Relaxed point defects in Ba4GeP4 (P-43n)

Each is one defect in a periodic cell, named by the atoms that it adds and removes. Nearby atoms may have rearranged, and its site needn't be the most stable one. Unless it was free, the lattice is the bulk crystal's, which may come from another functional.

Ba in place of one P atom (Ba33Ge8P31, charge -1), loosely relaxed in r2SCAN+rVV10:
72
Lattice="13.0962 0 0 0 13.0962 0 0 0 13.0962" pbc="T T T"
Ge 0.048 0.024 0.065
P 8.626 5.08 1.233
Ba 8.545 1.787 1.286
Ba 5.538 5.052 1.286
P 4.661 8.192 1.27
Ba 4.683 11.466 1.294
P 11.779 1.399 1.431
P 11.144 7.986 1.369
P 1.397 11.734 1.432
Ba 11.885 4.711 1.726
Ba 7.831 8.368 1.842
Ba 1.251 8.472 1.771
P 2.114 5.189 1.865
Ba 1.91 1.914 1.998
Ba 11.226 11.274 1.978
P 7.948 11.666 1.955
P 5.239 1.762 2.196
Ge 6.663 0.025 3.293
Ba 3.977 4.079 4.091
Ba 8.293 4.609 4.487
Ba 4.571 8.472 4.568
P 5.135 11.583 4.581
P 8.178 1.272 4.654
Ba 11.004 7.904 4.713
Ba 1.747 11.926 4.708
Ba 11.511 1.465 4.765
P 11.272 4.741 4.876
Ba 1.094 5.492 5.048
P 7.774 7.89 5.079
P 1.317 8.636 5.054
P 11.641 11.236 5.234
P 1.85 2.076 5.321
Ba 8.352 11.158 5.344
Ba 5.068 1.316 5.636
Ge 6.352 6.412 6.364
Ge 13.058 9.85 6.543
Ge 0.17 3.188 6.79
Ba 8.435 1.89 7.844
P 7.833 5.116 7.784
P 5.113 7.863 7.839
P 11.688 8.498 7.928
Ba 4.804 11.062 7.87
P 11.736 1.878 8.045
P 1.453 11.102 7.972
Ba 11.168 5.257 8.147
P 1.383 4.577 8.269
Ba 1.886 7.783 8.334
Ba 8.36 8.32 8.308
Ba 4.617 4.594 8.44
P 7.983 11.701 8.549
Ba 11.348 11.831 8.504
Ba 1.849 1.145 8.667
P 5.124 1.37 8.705
Ge 6.584 13.087 9.894
Ba 7.881 4.802 11.026
Ba 5.364 8.342 11.104
P 7.979 1.442 11.18
P 5.206 11.654 11.181
Ba 11.275 1.964 11.254
Ba 11.872 8.496 11.271
Ba 1.943 11.191 11.28
Ba 1.305 4.698 11.515
P 4.607 5.126 11.516
P 11.169 5.258 11.535
P 1.961 7.974 11.63
P 8.528 8.011 11.648
P 1.445 1.402 11.847
P 11.779 11.777 11.769
Ba 8.521 11.334 11.866
Ba 4.714 1.799 11.967
Ge 9.867 6.586 13.008
Ge 3.299 6.684 13.078

Ba in place of one P atom (Ba33Ge8P31, charge +2, atomic moments summing to 0.3 μB), loosely relaxed in r2SCAN+rVV10:
72
Lattice="13.0962 0 0 0 13.0962 0 0 0 13.0962" pbc="T T T"
Ge 13.027 0.047 0.004
Ge 3.277 6.556 0.044
Ge 9.853 6.662 0.06
Ba 8.403 1.733 1.21
Ba 4.603 11.29 1.234
P 1.9 5.136 1.296
P 11.681 1.38 1.388
P 8.543 5.143 1.399
P 1.325 11.776 1.371
P 4.492 7.964 1.484
P 11.129 7.96 1.508
Ba 11.761 4.598 1.654
Ba 1.2 8.55 1.74
Ba 1.879 1.889 1.91
Ba 11.128 11.233 1.91
P 7.876 11.617 1.927
P 5.157 1.403 1.958
Ba 5.313 4.75 1.95
Ba 7.715 8.322 1.962
Ge 6.535 13.029 3.231
Ba 1.55 5.374 4.248
P 8.014 1.314 4.503
P 5.075 11.639 4.522
Ba 8.408 4.611 4.631
Ba 11.415 1.308 4.666
Ba 4.574 8.365 4.696
Ba 1.742 11.901 4.661
Ba 11.052 7.755 4.812
P 11.601 4.538 4.962
P 1.322 8.423 5.193
P 11.638 11.118 5.17
Ba 4.81 1.799 5.259
P 1.603 2.245 5.317
P 5.12 5.008 5.273
P 7.74 7.892 5.28
Ba 8.285 11.158 5.282
Ge 13.029 9.817 6.515
Ge 13.071 3.504 6.558
Ge 6.448 6.391 6.644
Ba 2.829 5.092 7.275
Ba 8.39 1.777 7.672
Ba 4.842 11.052 7.735
P 11.665 2.048 7.909
P 8.079 5.165 7.867
P 1.422 11.191 7.869
P 11.736 8.504 8.022
P 4.969 7.527 8.061
Ba 11.134 5.311 8.29
P 4.979 1.099 8.36
Ba 1.68 1.21 8.455
Ba 1.853 8.241 8.499
Ba 8.415 8.41 8.478
P 8.001 11.696 8.539
Ba 11.333 11.87 8.461
Ba 5.51 4.063 9.115
Ge 6.466 13.073 9.753
P 7.679 1.671 10.934
P 5.158 11.601 11.092
Ba 11.14 1.954 11.161
Ba 5.303 8.256 11.245
Ba 1.875 11.28 11.236
Ba 1.291 4.661 11.354
Ba 7.946 4.894 11.376
Ba 11.843 8.515 11.369
P 11.14 5.28 11.622
P 1.291 1.421 11.741
P 1.994 7.944 11.676
P 11.663 11.793 11.722
P 8.521 8.083 11.793
Ba 8.393 11.388 11.834
Ba 4.534 1.645 11.922
P 4.637 5.084 11.91

Ba in place of one P atom (Ba33Ge8P31, charge +4, atomic moments summing to 0.4 μB), relaxed in r2SCAN+rVV10:
72
Lattice="13.0962 0 0 0 13.0962 0 0 0 13.0962" pbc="T T T"
Ge 13.029 0.056 0.002
Ge 3.237 6.562 0.011
Ge 9.851 6.703 0.091
Ba 8.398 1.727 1.194
Ba 4.614 11.288 1.217
P 1.882 5.147 1.319
P 11.697 1.412 1.386
P 8.545 5.171 1.432
P 4.491 7.936 1.443
P 1.33 11.789 1.355
P 11.127 7.98 1.531
Ba 11.761 4.632 1.681
Ba 1.188 8.545 1.735
Ba 1.876 1.89 1.928
Ba 5.296 4.762 1.904
Ba 11.125 11.224 1.885
P 7.885 11.633 1.905
P 5.17 1.413 1.95
Ba 7.691 8.338 1.959
Ge 6.542 13.032 3.211
Ba 1.686 5.431 4.314
P 8.033 1.315 4.496
P 5.08 11.646 4.512
Ba 11.344 1.216 4.593
Ba 8.386 4.615 4.607
Ba 1.741 11.867 4.643
Ba 4.573 8.378 4.685
Ba 11.023 7.786 4.82
P 11.696 4.567 5.015
Ba 4.856 1.767 5.217
P 1.308 8.473 5.159
P 11.618 11.131 5.18
P 5.096 5.001 5.282
P 7.713 7.922 5.261
Ba 8.263 11.151 5.266
P 1.677 2.274 5.42
Ge 13.011 3.344 6.483
Ge 13.01 9.812 6.517
Ge 6.466 6.406 6.614
Ba 2.997 4.755 7.49
Ba 8.418 1.791 7.652
Ba 4.827 11.072 7.746
P 8.179 5.215 7.788
P 11.715 2.052 7.937
P 1.415 11.128 7.877
P 11.712 8.506 8.018
P 4.974 7.457 8.057
P 4.89 1.223 8.348
Ba 11.159 5.336 8.347
Ba 1.865 8.145 8.436
Ba 1.653 1.037 8.495
Ba 8.385 8.432 8.481
P 7.95 11.783 8.502
Ba 11.299 11.813 8.467
Ba 5.792 4.067 9.154
Ge 6.431 0.068 9.745
P 7.677 1.727 10.916
P 5.129 11.654 11.057
Ba 11.121 1.956 11.193
Ba 5.29 8.267 11.239
Ba 1.863 11.244 11.241
Ba 1.202 4.664 11.436
Ba 11.834 8.526 11.371
Ba 7.983 4.931 11.469
P 1.289 1.431 11.733
P 11.136 5.294 11.672
P 1.963 7.93 11.654
P 11.645 11.825 11.716
P 4.507 5.052 11.774
P 8.515 8.106 11.803
Ba 8.357 11.409 11.808
Ba 4.519 1.664 11.935

Ge in place of one Ba atom (Ba31Ge9P32, charge +2), loosely relaxed in r2SCAN+rVV10:
72
Lattice="13.0962 0 0 0 13.0962 0 0 0 13.0962" pbc="T T T"
Ge 13.043 0.058 0.136
Ba 8.472 1.765 1.222
P 1.842 5.063 1.201
P 8.388 5.128 1.328
Ba 4.685 11.302 1.252
P 11.747 1.441 1.405
P 4.453 7.873 1.431
P 11.066 7.933 1.443
P 1.413 11.83 1.353
Ba 11.722 4.678 1.635
Ba 1.147 8.61 1.795
Ba 5.259 4.763 1.929
P 5.212 1.438 1.969
Ba 7.712 8.298 1.961
Ba 11.117 11.176 1.979
P 7.922 11.638 1.95
Ba 1.947 1.804 2.137
Ge 6.582 13.079 3.268
P 5.11 11.696 4.535
P 8.037 1.334 4.553
Ba 8.458 4.626 4.631
Ba 11.363 1.2 4.659
Ba 4.621 8.412 4.711
Ba 1.778 11.829 4.745
Ba 1.878 5.299 4.788
Ba 11.168 7.744 4.834
P 11.739 4.515 4.998
P 1.379 8.484 5.115
P 1.502 1.921 5.229
P 5.173 5.149 5.159
P 7.889 7.906 5.214
P 11.676 11.061 5.167
Ba 4.854 1.866 5.324
Ba 8.313 11.166 5.323
Ge 0.006 3.257 6.489
Ge 6.552 6.507 6.565
Ge 0.028 9.77 6.574
Ba 8.352 1.903 7.763
Ba 4.826 11.156 7.775
P 11.673 1.957 7.879
P 1.361 4.561 7.882
P 7.924 5.135 7.894
P 1.491 11.087 7.935
P 5.181 7.832 7.984
P 11.754 8.504 8.026
Ba 11.29 5.275 8.316
Ba 4.576 4.574 8.361
Ba 1.893 7.681 8.392
Ba 11.387 11.863 8.425
Ba 1.774 1.314 8.458
P 5.129 1.309 8.532
Ba 8.491 8.401 8.474
P 8.058 11.687 8.53
Ge 6.641 13.066 9.783
P 8.014 1.469 11.074
Ba 11.337 2.109 11.143
Ba 7.748 4.825 11.124
P 5.259 11.627 11.124
Ba 5.305 8.398 11.176
Ba 1.955 11.261 11.159
Ba 11.887 8.373 11.34
P 10.939 5.263 11.593
P 4.095 4.896 11.689
P 2.01 8.15 11.695
P 11.877 11.923 11.677
P 1.549 1.718 11.835
P 8.408 8.077 11.783
Ba 4.89 1.623 11.863
Ba 8.559 11.385 11.856
Ge 2.131 3.852 12.34
Ge 3.125 6.674 13.04
Ge 9.697 6.606 13.076

Ge in place of one Ba atom (Ba31Ge9P32, charge +1, atomic moments summing to 0.5 μB), relaxed in r2SCAN+rVV10:
72
Lattice="13.0962 0 0 0 13.0962 0 0 0 13.0962" pbc="T T T"
Ge 13.077 0.058 0.101
Ba 8.472 1.762 1.227
P 1.888 5.067 1.228
P 8.421 5.115 1.349
Ba 4.673 11.306 1.251
P 11.738 1.422 1.389
P 4.486 7.887 1.427
P 1.397 11.798 1.374
P 11.082 7.921 1.454
Ba 11.782 4.669 1.626
Ba 1.183 8.554 1.791
Ba 5.267 4.767 1.921
P 5.214 1.43 1.973
Ba 7.728 8.291 1.962
Ba 11.152 11.179 1.96
P 7.925 11.629 1.967
Ba 1.952 1.849 2.05
Ge 6.579 13.077 3.273
Ba 11.364 1.202 4.64
P 8.033 1.337 4.564
Ba 8.457 4.628 4.632
P 5.112 11.697 4.552
Ba 4.631 8.416 4.704
Ba 1.769 11.841 4.713
Ba 1.888 5.301 4.764
Ba 11.177 7.753 4.83
P 11.735 4.528 5.003
P 1.381 8.491 5.124
P 1.494 1.933 5.195
P 5.175 5.15 5.181
P 7.898 7.908 5.221
P 11.667 11.069 5.184
Ba 4.84 1.876 5.318
Ba 8.317 11.17 5.33
Ge 0.008 3.259 6.476
Ge 6.553 6.51 6.574
Ge 0.026 9.779 6.581
Ba 8.34 1.904 7.778
Ba 4.817 11.159 7.792
P 11.667 1.954 7.864
P 1.371 4.553 7.878
P 7.927 5.144 7.912
P 1.487 11.099 7.934
P 5.181 7.852 7.973
P 11.756 8.5 8.034
Ba 11.294 5.269 8.326
Ba 4.575 4.597 8.413
Ba 1.89 7.687 8.397
Ba 11.379 11.86 8.443
Ba 1.761 1.314 8.468
P 5.117 1.32 8.53
Ba 8.49 8.406 8.485
P 8.045 11.699 8.537
Ge 6.619 13.077 9.802
P 7.994 1.471 11.086
Ba 11.355 2.091 11.149
P 5.247 11.631 11.13
Ba 7.729 4.82 11.153
Ba 5.306 8.366 11.187
Ba 1.947 11.262 11.172
Ba 11.905 8.373 11.358
P 10.95 5.251 11.597
P 4.2 4.895 11.74
P 2.033 8.133 11.695
P 11.849 11.873 11.698
P 1.53 1.617 11.834
P 8.432 8.069 11.789
Ba 4.817 1.668 11.865
Ba 8.542 11.382 11.863
Ge 1.865 4.01 12.085
Ge 3.155 6.628 13.041
Ge 9.718 6.59 13.089

P in place of one Ge atom (Ba64Ge15P65, charge +1), relaxed in r2SCAN+rVV10:
144
Lattice="13.0962 13.0962 0 13.0962 0 -13.0962 0 13.0962 -13.0962" pbc="T T T"
Ba 15.038 15.037 -24.254
Ba 18.414 17.903 -24.285
Ba 20.875 21.386 -24.286
Ba 24.252 24.252 -24.253
Ba 14.832 11.87 -21.551
Ba 11.36 14.322 -21.55
Ba 21.55 17.737 -21.551
Ba 17.739 21.551 -21.551
Ba 15.001 18.417 -21.385
Ba 24.288 20.871 -21.385
P 11.633 11.118 -21.009
P 14.559 15.074 -21.011
P 18.277 18.277 -21.012
P 21.013 21.012 -21.01
Ba 17.905 15.002 -20.873
Ba 21.383 24.285 -20.872
Ge 13.098 9.824 -19.653
Ge 13.094 16.366 -19.653
Ge 19.644 19.644 -19.644
Ba 17.907 11.187 -18.409
Ba 8.284 15.006 -18.409
Ba 21.384 15.005 -18.418
Ba 17.904 24.284 -18.418
P 14.565 11.125 -18.305
P 11.628 15.068 -18.305
P 21.01 18.278 -18.277
P 18.278 21.009 -18.276
P 11.745 8.531 -18.188
P 14.446 17.661 -18.188
Ba 15.007 7.786 -17.909
Ba 11.186 18.406 -17.91
Ba 24.284 18.414 -17.906
Ba 15.006 20.874 -17.905
P 8.006 11.744 -17.659
Ba 11.355 11.861 -17.738
Ba 14.837 14.331 -17.737
P 18.186 14.448 -17.66
Ba 17.736 17.736 -17.739
Ba 21.552 21.552 -17.738
Ge 6.541 13.098 -16.369
Ge 19.651 13.094 -16.369
P 5.181 11.635 -15.073
P 18.302 11.626 -15.073
P 7.89 14.567 -15.073
P 21.01 14.558 -15.074
Ba 18.409 8.286 -15.004
Ba 15.005 11.188 -15.006
Ba 11.187 15.005 -15.006
Ba 24.252 15.036 -15.036
Ba 7.784 17.908 -15.005
Ba 20.871 17.905 -15.003
Ba 18.417 21.385 -15.003
Ba 15.035 24.254 -15.035
Ba 14.322 4.644 -14.834
Ba 11.865 8.452 -14.838
Ba 14.328 17.74 -14.838
Ba 11.871 21.549 -14.833
P 11.117 5.181 -14.56
P 15.075 7.891 -14.568
P 11.118 18.302 -14.568
P 15.075 21.012 -14.56
P 11.728 11.728 -14.462
P 14.464 14.463 -14.463
P 17.655 18.186 -14.451
P 8.538 8.008 -14.45
Ba 8.454 11.357 -14.329
Ba 21.55 11.362 -14.323
Ba 4.643 14.831 -14.323
Ba 17.739 14.835 -14.329
P 13.095 0.002 -13.095
Ge 9.825 6.541 -13.095
Ge 16.368 6.541 -13.1
Ge 13.096 13.096 -13.096
Ge 9.826 19.652 -13.1
Ge 16.368 19.652 -13.095
Ba 4.64 11.361 -11.87
Ba 17.737 11.357 -11.865
Ba 8.455 14.836 -11.865
Ba 21.551 14.833 -11.871
P 11.818 1.279 -11.817
P 1.277 11.82 -11.817
P 8.537 5.068 -11.741
P 4.56 8.029 -11.74
P 17.661 8.004 -11.743
P 14.462 11.73 -11.729
P 11.731 14.462 -11.729
P 8.531 18.189 -11.744
P 15.069 5.186 -11.636
P 11.125 7.887 -11.627
P 15.068 18.308 -11.627
P 11.124 21.008 -11.636
Ba 11.867 4.639 -11.362
Ba 14.331 8.457 -11.358
Ba 11.861 17.736 -11.357
Ba 14.326 21.554 -11.363
Ba 7.787 8.287 -11.188
Ba 11.186 11.186 -11.187
Ba 15.007 15.007 -11.188
Ba 18.406 17.906 -11.187
P 7.887 11.627 -11.123
P 21.008 11.635 -11.122
P 5.184 14.558 -11.122
P 18.305 14.566 -11.123
Ge 6.541 13.095 -9.827
Ge 19.652 13.098 -9.827
P 8.031 1.357 -8.541
Ba 8.454 4.642 -8.455
Ba 4.643 8.454 -8.455
P 5.065 11.74 -8.542
P 18.186 11.742 -8.536
Ba 14.836 11.865 -8.455
Ba 11.356 14.327 -8.454
P 8.006 14.451 -8.536
Ba 11.19 7.783 -8.286
Ba 15.002 18.409 -8.286
P 11.739 4.552 -8.033
P 1.358 8.543 -8.033
P 14.452 8.538 -8.007
P 11.741 17.653 -8.008
P 5.181 5.181 -7.915
P 7.916 7.916 -7.914
P 11.624 11.118 -7.888
P 14.568 15.073 -7.89
Ba 8.284 11.188 -7.784
Ba 17.909 15.003 -7.785
Ge 6.548 6.548 -6.548
Ge 13.095 9.825 -6.542
Ge 13.098 16.366 -6.542
P 7.914 5.182 -5.181
P 5.182 7.913 -5.18
P 14.556 11.124 -5.184
P 11.636 15.068 -5.184
P 1.352 4.559 -5.067
P 11.743 8.536 -5.067
P 5.065 1.353 -4.558
Ba 4.641 4.639 -4.643
Ba 8.456 8.456 -4.642
P 8.031 11.742 -4.558
Ba 11.359 11.866 -4.641
Ba 14.833 14.326 -4.641
P 4.554 5.064 -1.358
P 8.543 8.033 -1.356
P 1.279 1.28 -1.278
P 11.816 11.818 -1.277

One interstitial Ge atom (Ba64Ge17P64, charge +3, atomic moments summing to 0.4 μB), relaxed in r2SCAN+rVV10:
145
Lattice="13.0962 13.0962 0 13.0962 0 -13.0962 0 13.0962 -13.0962" pbc="T T T"
Ba 15.013 15.03 -24.276
Ba 18.403 17.898 -24.272
Ba 20.812 21.397 -24.284
Ba 24.295 24.322 -24.301
Ba 14.846 11.913 -21.512
Ba 11.35 14.33 -21.538
Ba 21.516 17.727 -21.504
Ba 17.725 21.56 -21.541
Ba 15.003 18.419 -21.408
Ba 24.304 20.872 -21.361
P 11.653 11.089 -21.037
P 14.563 15.084 -21.004
P 18.279 18.29 -21.012
P 21.015 21.017 -21.026
Ba 17.904 15.009 -20.876
Ba 21.386 24.293 -20.873
Ge 13.105 16.369 -19.654
Ge 13.105 9.823 -19.634
Ge 19.645 19.661 -19.643
Ba 17.903 11.183 -18.411
Ba 8.291 14.998 -18.415
Ba 21.386 15.01 -18.412
Ba 17.902 24.291 -18.415
P 14.56 11.116 -18.284
P 11.657 15.095 -18.252
P 21.009 18.292 -18.273
P 18.276 21.014 -18.259
P 11.743 8.525 -18.188
P 14.483 17.679 -18.239
Ba 15.008 7.778 -17.879
Ba 11.203 18.411 -17.926
Ba 24.281 18.415 -17.88
Ba 14.99 20.878 -17.926
Ba 14.847 14.284 -17.773
Ba 17.772 17.725 -17.784
P 8.014 11.742 -17.651
Ba 11.349 11.858 -17.747
P 18.176 14.453 -17.666
Ba 21.566 21.562 -17.746
Ge 6.549 13.097 -16.367
Ge 19.645 13.097 -16.39
P 5.186 11.621 -15.071
P 18.289 11.628 -15.085
P 7.912 14.573 -15.072
P 21.001 14.566 -15.086
Ba 14.49 17.478 -15.07
Ba 11.703 21.813 -15.072
Ba 18.407 8.296 -15.013
Ba 15.013 11.167 -15.011
Ba 11.199 14.964 -14.988
Ba 24.277 15.026 -15.011
Ba 7.712 17.897 -15.003
Ba 20.883 17.898 -15.014
Ba 18.483 21.393 -15.003
Ba 14.995 24.326 -14.987
Ba 14.33 4.648 -14.84
Ba 11.865 8.449 -14.84
P 11.094 5.188 -14.551
P 15.1 7.908 -14.551
P 8.515 8.015 -14.454
P 11.737 11.718 -14.48
P 14.479 14.411 -14.452
P 17.602 18.197 -14.432
P 11.403 18.404 -14.443
P 14.787 20.885 -14.439
Ba 8.471 11.356 -14.333
Ba 21.51 11.401 -14.329
Ba 4.627 14.839 -14.332
Ba 17.78 14.794 -14.329
Ge 13.097 0.051 -13.094
Ge 9.808 6.548 -13.096
Ge 16.386 6.549 -13.095
Ge 13.097 13.047 -13.094
Ge 9.865 19.642 -13.095
Ge 13.097 19.644 -13.097
Ge 16.33 19.648 -13.095
Ba 4.683 11.402 -11.865
Ba 17.721 11.354 -11.86
Ba 8.415 14.793 -11.865
Ba 21.569 14.84 -11.86
P 4.511 8 -11.761
P 8.588 18.196 -11.759
P 11.414 20.873 -11.75
P 11.738 1.374 -11.706
P 8.507 5.087 -11.738
P 17.686 8.011 -11.737
P 14.456 11.724 -11.707
P 1.382 11.786 -11.737
P 11.716 14.408 -11.737
P 14.786 18.417 -11.746
P 15.093 5.195 -11.641
P 11.101 7.903 -11.642
Ba 11.861 4.642 -11.353
Ba 14.332 8.455 -11.353
Ba 7.791 8.297 -11.176
Ba 11.181 11.164 -11.181
Ba 14.996 14.967 -11.205
Ba 18.477 17.893 -11.187
P 7.902 11.628 -11.107
P 21.008 11.625 -11.123
P 5.196 14.567 -11.106
P 18.282 14.569 -11.122
Ba 11.701 17.471 -11.122
Ba 14.496 21.82 -11.121
Ge 6.549 13.097 -9.802
Ge 19.645 13.097 -9.826
P 8.014 1.36 -8.542
P 5.08 11.738 -8.527
P 18.18 11.737 -8.543
P 8.018 14.456 -8.526
Ba 8.468 4.633 -8.445
Ba 4.678 8.467 -8.408
Ba 14.843 11.862 -8.442
Ba 11.347 14.28 -8.417
Ba 11.189 7.773 -8.312
Ba 14.986 18.416 -8.263
P 11.738 4.563 -8.005
P 1.392 8.521 -7.952
P 14.455 8.533 -8.005
P 11.705 17.671 -7.953
P 5.178 5.176 -7.929
P 7.914 7.903 -7.916
P 11.63 11.108 -7.908
P 14.54 15.102 -7.94
Ba 8.289 11.184 -7.781
Ba 17.903 14.995 -7.777
Ge 13.088 9.823 -6.558
Ge 6.548 6.532 -6.546
Ge 13.088 16.368 -6.538
P 7.917 5.179 -5.163
P 5.183 7.9 -5.177
P 14.535 11.097 -5.156
P 11.633 15.077 -5.188
P 1.353 4.571 -5.091
P 11.709 8.513 -5.144
Ba 8.421 8.468 -4.688
Ba 11.345 11.909 -4.677
Ba 14.844 14.334 -4.65
P 5.082 1.355 -4.555
Ba 4.627 4.631 -4.649
P 8.017 11.74 -4.57
P 1.36 1.379 -1.384
P 4.584 5.083 -1.357
P 11.715 11.783 -1.355
P 8.592 7.999 -1.334

One Ge vacancy (Ba64Ge15P64, charge -3, atomic moments summing to 0.5 μB), relaxed in r2SCAN+rVV10:
143
Lattice="13.0962 13.0962 0 13.0962 0 -13.0962 0 13.0962 -13.0962" pbc="T T T"
Ba 18.151 18.148 -24.521
Ba 20.885 21.43 -24.255
Ba 24.288 24.28 -24.3
Ba 15.003 14.991 -24.238
Ba 14.843 11.874 -21.565
Ba 21.47 17.74 -21.604
Ba 11.35 14.331 -21.539
Ba 17.74 21.598 -21.53
Ba 14.978 18.409 -21.352
Ba 24.264 20.861 -21.396
P 11.614 11.124 -21.035
P 18.266 18.293 -21.008
P 21.014 21.028 -20.974
Ba 17.9 15.039 -20.919
P 14.55 15.052 -20.934
Ba 21.391 24.296 -20.881
Ge 13.077 9.834 -19.683
Ge 13.079 16.36 -19.606
Ge 19.634 19.642 -19.635
P 14.543 11.151 -18.357
Ba 17.898 11.152 -18.366
Ba 8.296 14.993 -18.41
Ba 21.394 15.017 -18.414
Ba 17.898 24.268 -18.421
P 11.619 15.064 -18.254
P 21.018 18.274 -18.275
P 11.701 8.541 -18.235
P 18.279 20.99 -18.232
P 14.425 17.655 -18.128
Ba 14.977 7.795 -17.927
Ba 11.164 18.425 -17.892
Ba 24.322 18.412 -17.874
Ba 14.991 20.881 -17.916
P 8.028 11.706 -17.678
Ba 11.347 11.86 -17.747
Ba 14.844 14.324 -17.72
P 18.184 14.456 -17.674
Ba 17.735 17.729 -17.737
Ba 21.548 21.537 -17.732
Ge 6.568 13.056 -16.383
Ge 19.655 13.099 -16.377
Ba 14.998 11.21 -15.055
P 5.218 11.58 -15.093
P 18.308 11.623 -15.093
P 7.949 14.506 -15.095
P 21.029 14.567 -15.089
Ba 11.195 15.01 -14.988
Ba 24.373 15.061 -15
Ba 7.788 17.856 -15.033
Ba 20.897 17.903 -15.002
Ba 18.414 21.378 -14.995
Ba 15.006 24.288 -15.009
Ba 11.861 8.488 -14.886
Ba 18.136 8.023 -14.767
P 14.943 8.107 -14.801
Ba 14.329 17.749 -14.828
Ba 11.843 21.55 -14.837
Ba 14.604 4.891 -14.584
P 11.131 5.197 -14.554
P 15.081 21.001 -14.57
P 11.725 11.77 -14.476
P 11.132 18.293 -14.547
P 8.513 8.003 -14.447
P 14.462 14.512 -14.441
P 17.66 18.169 -14.446
Ba 8.479 11.346 -14.314
Ba 21.511 11.325 -14.33
Ba 4.672 14.807 -14.338
Ba 17.753 14.822 -14.328
Ge 9.849 6.553 -13.1
Ge 0.012 13.09 -13.096
Ge 13.108 13.107 -13.092
Ge 9.797 19.644 -13.097
Ge 16.372 19.648 -13.093
Ba 4.655 11.373 -11.865
Ba 17.761 11.38 -11.858
Ba 21.575 14.847 -11.88
Ba 8.42 14.868 -11.866
P 11.729 1.334 -11.712
P 8.514 5.097 -11.745
P 4.569 8.026 -11.742
P 1.364 11.689 -11.743
P 14.474 11.734 -11.743
P 11.725 14.466 -11.721
P 8.51 18.19 -11.743
P 11.134 7.904 -11.64
Ba 14.591 8.233 -11.614
P 15.075 18.297 -11.618
P 11.132 20.995 -11.641
P 17.797 8.245 -11.546
P 14.944 5.015 -11.386
Ba 11.842 17.738 -11.354
Ba 14.328 21.548 -11.362
Ba 11.856 4.616 -11.312
Ba 7.803 8.291 -11.189
Ba 11.269 11.14 -11.189
Ba 15.007 15.007 -11.181
Ba 18.411 17.911 -11.195
P 7.925 11.628 -11.106
P 21.036 11.683 -11.104
P 5.216 14.576 -11.1
P 18.313 14.609 -11.102
Ge 6.558 13.097 -9.816
Ge 19.661 13.133 -9.814
P 8.028 1.391 -8.521
Ba 8.451 4.657 -8.46
Ba 4.639 8.463 -8.453
P 5.088 11.737 -8.518
Ba 14.841 11.824 -8.488
P 18.193 11.802 -8.504
Ba 11.349 14.327 -8.464
P 8.025 14.439 -8.514
Ba 11.229 7.781 -8.319
Ba 14.988 18.416 -8.271
P 1.333 8.548 -8.063
P 11.7 4.551 -7.96
P 5.184 5.197 -7.958
P 14.433 8.55 -8.022
P 11.716 17.65 -8.018
P 7.922 7.922 -7.914
P 11.62 11.13 -7.886
P 14.559 15.07 -7.906
Ba 8.296 11.179 -7.779
Ba 17.898 15.017 -7.773
Ge 6.537 6.549 -6.554
Ge 13.087 9.831 -6.545
Ge 13.088 16.364 -6.548
P 7.919 5.167 -5.217
P 5.168 7.895 -5.181
P 14.555 11.132 -5.187
P 11.623 15.059 -5.207
P 1.332 4.557 -5.071
P 11.718 8.537 -5.077
Ba 4.646 4.588 -4.653
P 5.099 1.284 -4.6
Ba 8.37 8.455 -4.585
P 8.023 11.759 -4.585
Ba 11.347 11.865 -4.627
Ba 14.844 14.377 -4.602
P 4.706 4.831 -1.542
P 8.514 8.007 -1.352
P 11.722 11.729 -1.37
P 1.384 1.366 -1.345
